Relaxed structures: amorphous SiO2/HfO2 with an oxide layer of 75% Te and 25% B

Each slab has the added oxide between SiO2 below and HfO2 above. Learned potentials melted, quenched and relaxed it. DFT then relaxed only its middle, for up to 12 steps.

A slab (B2Hf24O111Si24Te6), relaxed in r2SCAN:
167
Lattice="10.5 0 0 0 10.5 0 0 0 30" pbc="T T F"
O 4.412 6.795 5.4
O 7.144 5.593 5.501
O 6.762 8.245 5.539
O 9.366 8.758 5.548
O 7.743 0.365 5.734
O 1.712 7.989 5.73
O 1.966 5.513 5.936
Si 6.051 6.814 5.915
O 9.973 4.476 5.982
Si 2.872 6.86 6.12
Si 7.913 9.271 6.128
O 7.751 3.126 6.279
Si 8.308 4.665 6.305
O 5.55 1.588 6.409
Si 0.274 8.526 6.368
Si 7.18 1.645 6.609
Si 0.908 4.649 6.841
O 0.64 10.018 6.859
O 3.124 0.401 6.96
O 1.903 3.441 7.364
Si 4.538 0.977 7.527
O 5.881 6.712 7.527
O 10.245 7.582 7.567
O 8.402 5.485 7.702
O 3.268 7.054 7.698
Si 1.796 0.036 7.83
O 7.734 9.245 7.777
O 4.245 4.676 7.902
O 7.498 1.3 8.187
O 0.429 5.288 8.274
Si 4.544 6.226 8.285
Si 3.195 3.532 8.377
Si 9.655 6.299 8.352
O 5.365 10.351 8.378
O 4.045 2.17 8.485
O 1.057 1.199 8.725
Si 6.973 10.341 8.736
O 2.264 9.379 8.876
O 9.093 6.666 9.778
O 2.71 3.949 9.871
O 4.847 6.459 9.854
O 9.719 10.364 10.071
Si 0.478 0.899 10.216
O 7.23 10.225 10.319
Si 2.062 9.12 10.452
O 0.97 7.944 10.761
O 0.16 2.263 11.004
O 1.578 0.04 11.063
O 3.489 8.742 11.075
Si 8.455 6.764 11.234
Si 8.599 9.878 11.153
Si 5.368 6.042 11.337
Si 2.85 4.419 11.412
O 7.029 5.969 11.358
O 8.337 8.331 11.561
O 4.443 4.739 11.72
O 1.932 5.742 11.678
Si 0.826 6.871 11.98
O 9.753 6.248 12.158
O 2.208 3.274 12.366
O 5 7.168 12.445
Si 4.31 8.629 12.438
O 9.084 0.045 12.544
Si 0.67 2.715 12.502
O 5.467 9.752 12.546
O 10.128 3.736 13.158
O 1.056 7.667 13.343
O 0.73 1.358 13.409
O 6.815 0.705 13.702
O 3.303 8.911 13.688
B 5.953 10.166 13.75
Si 9.976 0.423 13.858
O 7.448 5.193 14.368
Hf 9.607 5.24 14.425
O 0.064 9.657 14.666
O 1.116 5.361 14.807
Si 0.394 8.07 14.796
O 9.116 1.326 14.891
O 5.639 9.515 14.932
O 9.571 7.182 14.981
Te 7.245 1.924 15.107
O 4.38 5.076 15.243
O 4.992 1.775 15.274
Te 3.811 9.245 15.508
Te 6.159 5.691 15.679
O 4.15 7.494 15.891
Hf 2.582 5.953 16.045
O 1.545 7.858 15.974
O 9.511 4.123 16.143
Te 0.553 3.048 16.277
O 7.153 0.846 16.58
Te 4.095 2.689 16.594
O 6.495 4.102 16.676
O 2.692 1.401 16.817
O 1.813 4.239 17.009
O 0.104 2.175 17.96
O 2.953 6.37 18.06
O 5.121 2.14 18.173
O 0.29 6.451 18.242
O 2.935 9.534 18.237
O 5.536 5.873 18.334
O 8.119 6.081 18.341
O 0.429 9.638 18.349
O 5.628 9.639 18.38
O 8.162 9.576 18.36
O 7.875 2.608 18.511
Hf 1.763 0.717 18.59
Hf 6.962 0.769 18.598
Hf 1.635 7.881 18.604
Te 7.016 7.937 18.579
Hf 7.023 4.441 18.705
O 2.374 2.732 19.101
Hf 9.514 2.53 19.797
B 1.987 3.855 19.764
Hf 4.217 6.147 19.75
Hf 9.635 6.16 19.756
Hf 4.277 9.539 19.844
Hf 9.613 9.63 19.865
Hf 4.267 2.501 20.019
O 8.388 7.851 20.046
O 3.185 0.721 20.103
O 8.449 0.814 20.105
O 8.657 4.361 20.087
O 3.135 7.835 20.125
O 0.716 4.157 20.173
O 3.118 4.479 20.243
O 5.743 7.796 20.21
O 0.473 0.881 20.279
O 5.714 0.915 20.334
O 5.715 4.148 20.279
O 0.453 7.893 20.339
O 4.602 2.579 21.991
O 9.856 2.578 21.967
O 4.601 6.078 21.99
O 9.855 6.076 21.967
O 4.601 9.578 21.991
O 9.854 9.577 21.967
O 1.884 2.571 22.176
O 7.129 2.58 22.174
O 1.883 6.073 22.174
O 7.128 6.077 22.175
O 1.884 9.573 22.176
O 7.126 9.579 22.177
Hf 0.769 0.822 22.455
Hf 6.014 0.829 22.472
Hf 0.769 4.322 22.452
Hf 6.014 4.328 22.473
Hf 0.769 7.823 22.452
Hf 6.014 7.827 22.472
Hf 3.349 2.571 23.574
Hf 8.606 2.577 23.555
Hf 3.348 6.072 23.572
Hf 8.606 6.076 23.554
Hf 3.349 9.572 23.574
Hf 8.605 9.576 23.555
O 4.644 0.826 23.947
O 9.897 0.827 23.922
O 4.645 4.326 23.948
O 9.9 4.324 23.923
O 4.645 7.823 23.947
O 9.898 7.827 23.921
O 2.201 0.822 23.995
O 7.458 0.83 23.989
O 2.201 4.322 23.99
O 7.46 4.329 23.991
O 2.201 7.821 23.99
O 7.459 7.827 23.989

A slab (B2Hf24O111Si24Te6), relaxed in r2SCAN:
167
Lattice="10.5 0 0 0 10.5 0 0 0 30" pbc="T T F"
O 4.008 6.889 5.458
O 0.987 2.714 5.596
O 1.86 5.415 5.584
O 1.375 8.033 5.641
O 0.278 0.039 5.788
O 5.607 4.732 5.828
O 6.736 7.254 5.842
O 9.162 8.438 5.996
Si 2.464 6.873 6.054
O 5.872 1.86 6.179
Si 0.933 4.253 6.217
Si 5.41 6.345 6.152
O 9.908 4.815 6.323
Si 0.179 8.973 6.295
Si 1.073 1.298 6.447
O 6.916 9.828 6.441
Si 6.163 3.413 6.645
Si 7.649 8.38 6.633
O 2.594 0.757 6.668
O 7.766 3.491 6.664
Si 6.219 0.589 7.176
Si 8.824 4.387 7.463
O 1.383 4.031 7.747
O 2.664 7.051 7.674
O 5.21 6.527 7.75
O 4.829 0.07 7.872
O 0.377 8.959 7.893
O 0.527 1.597 7.977
Si 3.307 0.58 8.123
O 5.564 3.476 8.146
O 8.032 5.595 8.143
O 7.77 8.082 8.244
O 7.292 1.156 8.288
Si 3.836 6.4 8.601
O 3.392 2.081 8.746
Si 0.557 3.048 8.726
O 9.531 3.603 8.704
O 3.46 4.846 8.724
Si 4.21 3.451 9.009
O 2.446 10.055 9.086
Si 7.917 6.808 9.216
Si 1.045 9.273 9.333
Si 7.321 1.05 9.921
O 4.026 7.284 9.899
O 9.267 6.856 10.084
O 1.259 2.886 10.164
O 6.65 6.734 10.244
O 1.169 7.923 10.237
O 0.193 10.242 10.302
O 8.139 10.244 10.378
O 5.822 0.746 10.537
O 0.948 5.381 10.488
O 8.083 2.34 10.607
O 4.63 3.591 10.591
Si 0.19 6.772 10.868
Si 5.259 7.191 10.945
Si 1.173 4.026 11.325
Si 9.442 10.162 11.332
O 5.351 8.689 11.541
Si 5.304 10.302 11.761
Si 9.033 2.497 11.947
Si 4.247 4.418 11.928
O 4.707 5.995 11.921
O 3.752 0.278 12.06
O 10.275 3.566 12.071
O 9.615 1.021 12.238
O 2.61 4.167 12.152
O 9.316 8.899 12.255
O 0.003 6.679 12.458
O 6.207 0.112 13.055
O 7.964 2.894 13.116
O 7.675 5.715 13.102
Te 2.269 10.096 13.061
O 5.205 3.867 13.167
Hf 9.039 7.431 13.644
Te 6.976 4.253 13.949
O 7.213 8.288 13.979
O 3.163 9.015 14.221
O 1.927 1.061 14.255
Si 6.732 9.765 14.333
O 10.002 8.76 14.888
O 7.955 0.155 14.981
O 9.569 6.108 15.274
O 5.631 9.872 15.525
B 2.201 1.05 15.635
O 3.53 0.841 16.035
Te 9.126 9.752 16.205
Te 3.993 9.516 16.392
O 1.252 1.201 16.542
Te 4.523 5.859 16.506
O 5.991 4.753 16.599
Te 0.218 5.799 16.691
O 1.353 7.299 16.767
O 8.008 8.337 16.752
O 5.291 7.514 16.875
O 5.059 9.97 18.117
O 9.828 6.617 18.192
O 2.532 9.442 18.24
O 9.977 2.385 18.287
O 4.289 5.536 18.334
Hf 6.654 8.272 18.373
O 7.621 10.135 18.446
O 7.451 2.824 18.458
Hf 1.015 1.25 18.579
O 4.94 2.736 18.591
O 7.14 6.317 18.634
O 10.48 9.781 18.574
Hf 6.312 4.451 18.808
Hf 1.12 8.011 18.791
Hf 6.38 1.184 18.919
O 1.857 3.279 18.954
O 1.712 5.863 19.079
B 1.458 4.519 19.731
O 2.651 0.99 19.877
Hf 9.034 2.812 19.939
Hf 3.766 9.698 19.888
Hf 3.581 2.795 20.047
Hf 8.812 6.392 19.977
Hf 9.033 9.937 20.011
Hf 3.53 6.24 20.125
O 5.094 8.014 20.06
O 7.871 8.207 20.062
O 7.947 4.561 20.192
O 0.103 4.46 20.315
O 2.55 8.031 20.285
O 7.843 1.151 20.36
O 10.347 7.953 20.43
O 5.131 0.879 20.46
O 10.427 1.071 20.457
O 5.132 4.59 20.469
O 2.556 4.52 20.736
O 4.022 2.767 22.106
O 9.273 2.771 22.095
O 4.022 6.267 22.106
O 9.276 6.273 22.092
O 4.018 9.774 22.107
O 9.272 9.781 22.092
O 1.304 2.772 22.297
O 6.55 2.769 22.3
O 1.304 6.269 22.294
O 6.55 6.272 22.292
O 1.301 9.773 22.299
O 6.548 9.772 22.293
Hf 0.188 1.023 22.579
Hf 5.434 1.02 22.589
Hf 0.189 4.519 22.577
Hf 5.437 4.52 22.586
Hf 0.191 8.021 22.575
Hf 5.436 8.021 22.587
Hf 2.774 2.768 23.692
Hf 8.027 2.769 23.682
Hf 2.773 6.266 23.69
Hf 8.026 6.272 23.677
Hf 2.772 9.77 23.693
Hf 8.025 9.772 23.678
O 9.321 4.522 24.048
O 9.323 8.024 24.045
O 1.626 1.021 24.113
O 4.069 1.019 24.067
O 6.88 1.018 24.111
O 9.321 1.023 24.055
O 1.626 4.521 24.113
O 4.07 4.516 24.062
O 6.881 4.524 24.108
O 1.628 8.018 24.108
O 4.071 8.019 24.062
O 6.882 8.023 24.106

A slab (B2Hf24O111Si24Te6), relaxed in r2SCAN:
167
Lattice="10.5 0 0 0 10.5 0 0 0 30" pbc="T T F"
O 7.545 0.778 5.333
O 10.329 0.141 5.449
O 1.851 8.677 5.561
O 4.796 1.503 5.677
O 2.276 0.732 5.827
O 6.737 3.185 5.845
O 2.401 5.958 5.779
Si 8.825 0.057 6.062
Si 6.364 1.635 6.09
O 4.416 7.71 6.062
O 8.548 8.969 6.057
Si 2.773 7.508 6.215
Si 1.202 10.078 6.155
O 2.776 3.269 6.337
O 6.147 5.694 6.257
Si 3.366 1.736 6.444
Si 2.027 4.667 6.747
O 0.393 4.509 6.793
Si 6.69 4.343 6.958
O 9.346 6.672 6.998
Si 5.548 6.995 7.019
Si 8.456 7.984 7.323
O 8.212 4.478 7.5
O 6.854 7.806 7.531
O 8.913 0.657 7.594
Si 9.656 5.201 7.609
O 6.475 1.238 7.673
O 0.888 9.844 7.745
O 2.497 7.604 7.814
O 3.584 1.217 7.96
O 5.593 3.934 8.1
O 2.55 5.073 8.235
O 4.798 6.534 8.379
O 9.142 8.653 8.627
Si 7.773 1.135 8.656
Si 3.217 6.475 8.725
Si 0.05 9.358 9.047
O 10.115 5.268 9.156
O 8.244 2.535 9.331
Si 3.927 1.061 9.51
Si 5.299 3.686 9.678
O 7.409 0.203 9.929
O 5.136 2.08 9.903
O 0.843 8.273 9.965
O 10.273 0.083 10.088
O 4.376 10.101 10.094
O 2.558 1.445 10.299
O 3.928 4.242 10.312
O 3.067 6.812 10.26
O 6.607 4.312 10.422
Si 7.859 3.317 10.715
Si 10.362 5.04 10.735
O 1.358 4.492 11.044
O 9.187 4.048 11.269
Si 7.314 0.635 11.51
O 10.196 6.454 11.505
Si 0.571 7.811 11.507
Si 2.889 4.281 11.575
Si 10.202 0.033 11.723
O 7.209 2.238 11.727
Si 4.579 9.812 11.708
Si 3.312 7.06 11.834
Si 2.408 1.391 11.92
O 4.437 8.217 12.023
O 6.075 10.303 12.136
O 8.724 0.365 12.238
O 0.872 1.013 12.286
O 10.331 9.014 12.258
O 3.444 0.239 12.448
O 2.854 2.884 12.423
O 3.462 5.552 12.446
O 1.915 7.637 12.373
O 7.543 0.566 15.036
Te 6.954 9.225 15.029
O 5.163 9.37 14.994
O 1.667 1.334 15.421
Te 3.564 1.152 15.795
O 7.747 2.75 15.852
Te 7.86 4.794 15.869
B 7.245 1.514 16.045
Te 0.267 2.656 15.978
O 8.097 6.902 16.041
Te 0.405 8.417 16.13
O 2.265 8.5 16.223
O 1.567 3.909 16.296
O 4.051 2.869 16.354
O 9.506 4.566 16.772
O 3.371 5.98 16.971
O 7.136 8.825 16.958
O 6.525 1.078 17.102
O 6.599 5.007 17.196
B 7.774 7.58 17.179
O 10.33 9.787 17.219
O 0.243 6.984 17.3
O 3.408 0.354 17.433
Te 3.703 7.712 17.545
O 10.444 1.966 17.667
Hf 3.107 4.111 17.673
O 7.996 7.111 18.443
Hf 10.192 5.651 18.667
Hf 6.694 0.257 18.889
O 2.776 2.523 18.915
O 4.832 4.312 18.945
O 1.356 4.626 18.898
Hf 10.028 0.475 19.02
O 5.007 6.948 19.032
O 2.477 7.717 19.002
O 8.446 9.646 19.044
O 4.968 9.578 19.054
O 8.481 4.655 19.228
Hf 6.517 5.484 19.21
O 1.446 10.282 19.401
Hf 3.397 0.53 19.499
O 8.127 1.609 19.456
O 5.318 1.467 19.739
O 10.271 7.19 20.07
O 10.431 1.956 20.391
Hf 1.552 3.216 20.532
Hf 8.483 8.225 20.458
Hf 1.372 8.576 20.471
Hf 4.676 3.143 20.593
Hf 8.68 3.179 20.568
Hf 5.18 8.286 20.57
O 6.846 6.965 20.739
O 6.628 4.078 20.905
O 10.295 4.395 21.043
O 3.286 9.365 21.012
O 6.741 9.566 20.959
O 10.11 9.587 20.994
O 3.098 1.751 21.113
O 3.151 4.429 21.096
O 1.459 3.167 22.672
O 4.96 3.166 22.67
O 8.462 3.168 22.668
O 1.452 8.418 22.665
O 4.961 8.416 22.665
O 8.471 8.418 22.665
O 1.459 0.445 22.859
O 4.96 0.442 22.861
O 8.462 0.445 22.856
O 1.457 5.692 22.861
O 4.959 5.691 22.862
O 8.46 5.694 22.857
Hf 3.207 9.831 23.148
Hf 6.713 9.829 23.146
Hf 3.207 4.577 23.155
Hf 6.71 4.578 23.152
Hf 10.208 4.575 23.152
Hf 10.21 9.826 23.15
Hf 1.456 7.165 24.249
Hf 4.96 7.164 24.248
Hf 8.461 7.164 24.248
Hf 1.459 1.911 24.254
Hf 4.96 1.913 24.252
Hf 8.462 1.912 24.25
O 3.21 3.206 24.628
O 6.712 3.206 24.623
O 10.206 3.204 24.626
O 3.206 8.457 24.616
O 6.712 8.456 24.616
O 10.21 8.455 24.628
O 3.209 0.765 24.676
O 6.711 0.764 24.675
O 10.21 0.761 24.677
O 3.208 6.017 24.677
O 6.71 6.016 24.675
O 10.207 6.012 24.677

A slab (B2Hf24O111Si24Te6), relaxed in r2SCAN:
167
Lattice="10.5 0 0 0 10.5 0 0 0 30" pbc="T T F"
O 3.939 5.173 5.43
O 6.318 6.711 5.407
O 8.316 8.392 5.586
O 9.181 1.003 5.727
O 1.421 1.264 5.661
O 1.202 4.577 5.725
O 3.978 0.631 5.862
O 8.992 4.563 5.924
O 10.44 6.802 5.933
O 5.67 9.144 5.894
O 0.269 9.429 5.862
O 6.534 1.057 6.086
Si 5.37 5.598 6.099
Si 0.126 0.5 6.245
Si 6.825 8.054 6.168
O 6.305 4.277 6.255
Si 2.709 4.539 6.318
Si 9.786 8.22 6.292
Si 10.389 5.257 6.406
Si 5.329 0.082 6.536
Si 2.78 1.459 6.53
O 3.137 3.019 6.615
Si 7.97 1.132 6.809
Si 7.769 4.099 6.913
O 8.038 2.604 7.444
O 4.993 6.322 7.499
O 2.613 5.385 7.702
O 7.034 8.044 7.797
O 0.086 0.824 7.857
O 9.595 8.329 7.907
O 8.042 10.459 7.92
O 2.591 0.856 8.031
O 10.423 5.112 8.041
O 5.168 0.045 8.159
O 7.86 4.992 8.263
Si 3.793 6.082 8.543
Si 8.206 8.943 8.486
Si 1.27 0.757 8.958
Si 9.235 4.966 9.133
O 3.304 7.435 9.276
O 4.404 5.069 9.64
Si 5.109 0.266 9.753
O 1.149 9.865 9.767
O 9.4 3.609 10.018
O 1.302 1.928 10.077
O 8.152 8.872 10.077
O 9.114 6.165 10.212
O 6.619 0.595 10.259
O 4.302 1.607 10.264
O 4.549 9.407 10.489
Si 3.671 8.046 10.745
Si 5.08 5.376 11.073
O 6.673 5.603 11.06
Si 1.104 9.488 11.352
Si 8.165 5.992 11.531
Si 9.264 3.304 11.607
O 4.427 6.821 11.552
O 2.336 8.461 11.576
Si 8.546 8.858 11.645
Si 1.447 1.902 11.705
Si 4.432 2.387 11.719
Si 7.043 0.971 11.775
O 8.172 2.134 11.839
O 4.839 3.965 11.846
O 10.152 8.954 11.784
O 1.293 0.365 12.203
O 0.199 2.823 12.235
O 2.89 2.387 12.258
O 8.777 4.692 12.337
O 8.131 7.42 12.291
O 7.75 10.105 12.364
O 5.654 1.54 12.466
O 0.988 6.253 13.402
Te 0.351 5.173 14.688
Te 9.086 1.245 15.256
Te 3.436 6.312 15.385
O 7.832 5.545 15.595
O 5.37 7.458 15.582
O 1.92 5.115 15.8
O 10.033 6.531 15.83
O 0.11 2.122 15.904
O 2.856 2.13 15.862
O 4.571 5.03 16.197
B 8.711 6.415 16.167
O 6.314 10.04 16.221
Te 1.768 0.819 16.396
O 7.825 2.058 16.36
O 9.113 10.305 16.452
Hf 6.253 6.043 16.778
O 3.098 7.39 16.919
Hf 4.892 8.919 16.964
O 8.173 7.172 17.206
O 3.395 10.266 17.187
Hf 7.421 0.318 17.602
O 5.408 7.328 18.22
O 1.61 1.28 18.335
O 6.882 4.876 18.422
Te 3.035 3.614 18.483
O 6.794 2.058 18.612
O 1.917 5.351 18.64
O 5.602 9.919 18.689
Te 8.22 3.494 18.808
O 0.203 8.407 18.833
O 9.59 5.398 19.036
O 4.358 4.948 19.079
Hf 3.353 6.797 19.077
Hf 9.036 7.378 19.108
Hf 3.375 0.203 19.238
O 9.159 1.22 19.238
O 4.21 2.066 19.167
O 8.183 9.422 19.152
O 3.011 8.737 19.392
O 1.931 3.308 20.041
B 8.657 0.095 20.069
Hf 0.487 1.645 20.274
Hf 0.649 5.218 20.336
O 7.311 7.131 20.281
Hf 5.97 5.339 20.412
Hf 6.309 8.935 20.389
Hf 5.87 1.891 20.466
O 7.416 3.606 20.528
Hf 1.158 8.644 20.506
O 1.878 0.167 20.615
O 2.048 6.792 20.655
O 7.381 0.28 20.771
O 4.783 7.009 20.797
O 4.756 0.076 20.897
O 10.11 3.44 20.861
O 10.058 7.075 20.929
O 9.835 10.334 20.898
O 4.96 3.602 21.03
O 0.677 1.771 22.547
O 5.928 1.772 22.549
O 0.678 5.281 22.545
O 5.928 5.277 22.549
O 0.679 8.778 22.546
O 5.928 8.778 22.549
O 3.4 1.781 22.743
O 8.65 1.782 22.743
O 3.401 5.281 22.744
O 8.649 5.281 22.741
O 3.4 8.78 22.742
O 8.652 8.779 22.742
Hf 4.516 0.03 23.032
Hf 9.766 0.031 23.03
Hf 4.515 3.531 23.035
Hf 9.763 3.532 23.032
Hf 4.515 7.032 23.032
Hf 9.766 7.031 23.03
Hf 1.93 1.778 24.131
Hf 7.18 1.778 24.133
Hf 1.929 5.28 24.131
Hf 7.18 5.28 24.134
Hf 1.93 8.779 24.131
Hf 7.182 8.779 24.133
O 0.636 0.03 24.503
O 5.888 0.031 24.505
O 0.637 3.532 24.501
O 5.887 3.53 24.507
O 0.636 7.032 24.503
O 5.887 7.034 24.505
O 3.077 0.03 24.556
O 8.328 0.029 24.555
O 3.077 3.53 24.559
O 8.328 3.531 24.559
O 3.077 7.03 24.557
O 8.329 7.028 24.557

A slab (B2Hf24O111Si24Te6), relaxed in r2SCAN:
167
Lattice="10.5 0 0 0 10.5 0 0 0 30" pbc="T T F"
O 1.486 5.811 5.294
O 1.448 0.438 5.588
O 2.027 2.975 5.55
O 0.643 8.482 5.651
O 9.312 0.175 5.969
O 3.98 1.221 5.965
O 10.128 4.132 6.047
Si 1.259 4.335 6.007
O 6.756 0.891 6.131
Si 1.515 7.2 6.203
O 5.111 9.277 6.212
Si 0.287 9.986 6.21
Si 2.407 1.551 6.284
O 3.102 7.544 6.417
Si 5.26 0.381 6.536
Si 8.188 0.898 6.943
Si 4.492 8.036 7.095
O 7.865 5.227 7.224
O 8.543 2.497 7.27
Si 9.067 4.085 7.302
O 5.612 6.841 7.29
O 1.867 4.511 7.51
O 0.76 6.857 7.609
O 0.387 9.993 7.833
O 2.063 1.444 7.914
O 5.217 0.581 8.137
Si 6.961 6.324 8.089
O 8.077 10.421 8.288
Si 0.943 5.465 8.43
O 7.754 7.709 8.522
O 10.018 4.666 8.553
O 4.125 8.691 8.552
Si 0.948 0.635 8.834
Si 4.861 9.972 9.245
Si 7.733 9.159 9.267
O 10.343 1.764 9.397
O 6.552 5.381 9.384
O 1.664 5.787 9.804
O 6.251 9.402 9.83
O 8.044 3.15 9.861
O 1.61 0.083 10.197
Si 6.804 4.104 10.364
O 4.163 0.007 10.541
Si 9.505 2.685 10.47
O 5.446 3.248 10.631
O 8.637 9.002 10.605
O 2.989 2.226 11.049
Si 2.82 0.633 11.123
O 10.261 3.997 11.092
O 9.382 6.572 11.133
Si 2.469 5.953 11.207
O 3.414 7.236 11.231
O 3.402 4.676 11.443
Si 4.112 3.27 11.58
Si 8.466 7.81 11.728
O 9.242 1.785 11.806
O 7.291 4.606 11.819
Si 10.21 5.411 11.887
O 6.974 7.293 12.047
O 1.211 5.886 12.279
Te 4.931 7.908 12.514
O 2.807 0.193 12.647
O 4.509 2.936 13.142
O 9.108 8.275 13.15
O 9.435 5.211 13.345
O 4.899 6.151 13.289
Si 9.101 1.961 13.398
Te 7.594 4.857 13.654
O 3.186 8.172 13.662
O 7.923 3.003 13.839
Si 2.594 9.687 13.878
O 0.051 2.506 14.025
O 1.002 9.582 13.989
O 8.754 0.579 14.09
O 5.695 8.567 14.289
O 3.369 4.833 14.52
B 4.423 5.751 14.532
Si 3.944 3.291 14.646
Hf 9.671 9.411 14.588
O 2.618 2.323 14.92
O 3.56 10.204 15.119
Te 1.084 6.541 15.625
Te 0.906 2.391 15.711
O 5.019 6.091 15.691
O 5.038 3.324 15.811
Te 4.551 8.633 15.809
O 10.173 5.317 15.949
O 0.515 0.618 16.039
O 0.051 8.092 16.041
O 7.651 4.555 16.151
O 8.21 7.02 16.595
O 8.657 9.843 16.556
Si 8.764 5.528 16.84
O 5.998 9.295 16.78
Hf 5.77 4.755 17.188
O 1.931 6.106 17.183
Te 8.019 1.008 17.343
O 2.064 9.101 17.389
Hf 0.201 9.579 17.653
Hf 7.343 8.268 17.969
O 9.654 0.973 18.323
O 9.117 4.994 18.322
O 6.297 6.583 18.316
O 4.258 4.553 18.508
O 9.361 8.279 18.596
O 7.156 0.128 18.689
O 6.744 3.711 18.675
O 4.167 0.118 18.858
O 3.922 7.463 18.914
Hf 2.613 5.786 19.137
Hf 2.853 9.166 19.245
O 0.886 9.866 19.551
O 1.766 4.084 19.653
O 1.431 7.277 19.855
O 6.489 8.694 19.932
Hf 8.223 4.314 19.986
Hf 5.496 0.114 20.27
B 2.099 2.918 20.279
Hf 5.104 3.771 20.299
Hf 5.396 7.063 20.313
O 1.2 1.913 20.372
Hf 10.081 7.68 20.419
Hf 10.112 0.827 20.46
O 5.949 2.025 20.501
O 6.483 5.322 20.639
O 8.893 2.46 20.72
O 3.383 2.682 20.765
O 3.829 5.709 20.842
O 9.075 5.99 20.811
O 9.2 9.448 20.944
O 3.995 9.237 20.954
O 5.033 0.564 22.524
O 10.28 0.573 22.513
O 5.037 4.066 22.522
O 10.281 4.071 22.516
O 5.037 7.559 22.527
O 10.284 7.568 22.517
O 2.506 0.559 22.709
O 7.752 0.574 22.716
O 2.506 4.058 22.71
O 7.754 4.076 22.721
O 2.51 7.557 22.715
O 7.755 7.571 22.72
Hf 3.622 2.311 23.002
Hf 8.868 2.323 23.001
Hf 3.624 5.807 23.005
Hf 8.87 5.822 23.005
Hf 3.623 9.31 23.007
Hf 8.867 9.323 23
Hf 1.033 0.561 24.096
Hf 6.284 0.569 24.11
Hf 1.034 4.059 24.1
Hf 6.284 4.069 24.112
Hf 1.035 7.559 24.101
Hf 6.286 7.566 24.114
O 2.182 2.308 24.523
O 4.99 2.318 24.479
O 7.433 2.32 24.532
O 10.24 2.319 24.473
O 2.179 5.806 24.524
O 4.987 5.81 24.487
O 7.432 5.822 24.538
O 10.238 5.817 24.478
O 2.178 9.309 24.524
O 4.987 9.316 24.486
O 7.429 9.32 24.529
O 10.237 9.322 24.471
